Ga2MoO6 (P-31m)

Ga2MoO6 was built from In2MoO6 (P-31m; itself a randomly generated crystal) by replacing In by Al, then replacing Al by Ga.

VASP relaxed the cell in PBEsol, with PBE PAW potentials (O, Ga_d, Mo_sv), a 520 eV cutoff, Gaussian smearing of 0.02 eV. That geometry also served for G0W0@PBE (VASP) and r2SCAN (GPAW). A copy was also relaxed with the machine-learned potential PET-MAD-S 1.6.

Computing times, on virtual CPUs of a shared server
Method | k-points | One run
PBEsol (VASP) | 6×6×6 | not given
r2SCAN (GPAW) | 6×6×6 | 7 min on 2 CPUs
HSE06@PBE (GPAW) | 3×3×3 | 78 s on 2 CPUs
G0W0@PBE (VASP) | 3×3×3 | not given
PET-MAD-S 1.6 | n/a | under 1 s on 1 CPU
One run is the wall time to compute the 9-atom cell from scratch, at fixed geometry with those k-points, plus any analysis of its bands, orbitals and charges, which differs between methods.

The G0W0@PBE k-mesh misses a band edge, which was reached by a step of 0.08 eV along the PBEsol bands. In PBEsol, the conduction edge lies off the points of symmetry and was only roughly located, which at times puts the electron mass 10% or more off.

data_Ga2MoO6
_symmetry_space_group_name_H-M 'P-31m'
_symmetry_Int_Tables_number 162
_cell_length_a 4.907
_cell_length_b 4.907
_cell_length_c 4.32
_cell_angle_alpha 90
_cell_angle_beta 90
_cell_angle_gamma 120
loop_
_atom_site_label
_atom_site_fract_x
_atom_site_fract_y
_atom_site_fract_z
O1 0 0.3229 0.2521
Mo1 0 0 0
Ga1 0.3333 0.6667 0.5

Ga has 6 O at 1.98 Å; Mo has 6 O at 1.92 Å.

Band gap (eV): PBEsol gives 1.76, G0W0@PBE gives 2.74, r2SCAN gives 2.00
Formation energy (eV/atom): PBEsol gives −1.913
Volume per atom (Å³): PBEsol gives 10.01, PET-MAD-S 1.6 gives 9.98
Mean static permittivity: PBEsol gives 55.0
Bulk modulus (GPa): PBEsol gives 233, PET-MAD-S 1.6 gives 238
Harmonic-mean electron mass (m_e): PBEsol gives 1.060
Harmonic-mean hole mass (m_e): PBEsol gives 0.93

In PBEsol the gap is indirect; the valence edge is mainly O p; the conduction edge is mainly Mo d.

At 0 K, PBEsol finds no imaginary vibration at the zone centre.